Relaxed structures: Im-3m Mo(100) on Cmcm BaZnOS(010)

10 cells of Mo(100) on 4 of BaZnOS(010), with [001] along [001]; the film is strained by −0.1% and −3.2% in the plane and +1.1% along its normal. The learned potential PET-MAD placed the film on the substrate, for up to three pairs of terminations. DFT then relaxed up to 6 Å on each side of the interface, with the rest of the substrate held and the rest of the film rigid, and the same atoms of each slab alone.

The strained slab of Im-3m Mo(100) alone (Mo80), relaxed in r2SCAN+rVV10:
80
Lattice="0 6.0943 0 -15.7278 0 0 0 0 24" pbc="T T F"
Mo -10.016 0.135 6.54
Mo -10.407 2.917 6.54
Mo -13.15 3.153 6.548
Mo -6.88 3.176 6.548
Mo -13.543 5.973 6.548
Mo -7.274 5.994 6.547
Mo -0.594 0.167 6.555
Mo -4.101 2.884 6.556
Mo -0.958 3.066 6.566
Mo -3.741 6.082 6.567
Mo -14.92 1.549 8.016
Mo -11.793 1.516 8.017
Mo -8.63 1.537 8.017
Mo -5.503 1.503 8.016
Mo -2.347 1.526 8.012
Mo -14.962 4.564 7.998
Mo -11.784 4.583 8.017
Mo -8.639 4.564 8.017
Mo -5.461 4.582 7.999
Mo -2.348 4.574 8.014
Mo -13.366 0.004 9.649
Mo -10.205 0.003 9.643
Mo -0.767 0.009 9.638
Mo -7.057 3.048 9.649
Mo -3.928 3.044 9.638
Mo -13.351 3.055 9.642
Mo -10.218 3.05 9.643
Mo -7.072 6.092 9.641
Mo -3.918 0.001 9.672
Mo -0.778 3.052 9.672
Mo -14.926 1.535 11.196
Mo -11.784 1.523 11.191
Mo -8.64 1.53 11.192
Mo -5.498 1.518 11.196
Mo -2.348 1.526 11.191
Mo -14.931 4.576 11.189
Mo -11.784 4.574 11.195
Mo -8.639 4.574 11.194
Mo -5.493 4.571 11.19
Mo -2.348 4.574 11.196
Mo -13.357 0.003 12.822
Mo -10.212 0.003 12.822
Mo -7.066 0.003 12.822
Mo -3.921 0.003 12.822
Mo -0.775 0.003 12.822
Mo -13.357 3.05 12.822
Mo -10.212 3.05 12.822
Mo -7.066 3.05 12.822
Mo -3.921 3.05 12.822
Mo -0.775 3.05 12.822
Mo -14.928 1.527 14.379
Mo -11.783 1.527 14.379
Mo -8.637 1.527 14.379
Mo -5.492 1.527 14.379
Mo -2.346 1.527 14.379
Mo -14.928 4.574 14.379
Mo -11.783 4.574 14.379
Mo -8.637 4.574 14.379
Mo -5.492 4.574 14.379
Mo -2.346 4.574 14.379
Mo -13.355 0.002 16.053
Mo -10.209 0.002 16.053
Mo -7.063 0.002 16.053
Mo -3.918 0.002 16.053
Mo -0.772 0.002 16.053
Mo -13.355 3.049 16.053
Mo -10.209 3.049 16.053
Mo -7.063 3.049 16.053
Mo -3.918 3.049 16.053
Mo -0.772 3.049 16.053
Mo -14.92 1.528 17.451
Mo -11.775 1.528 17.451
Mo -8.629 1.528 17.451
Mo -5.484 1.528 17.451
Mo -2.338 1.528 17.451
Mo -14.92 4.575 17.451
Mo -11.775 4.575 17.451
Mo -8.629 4.575 17.451
Mo -5.484 4.575 17.451
Mo -2.338 4.575 17.451
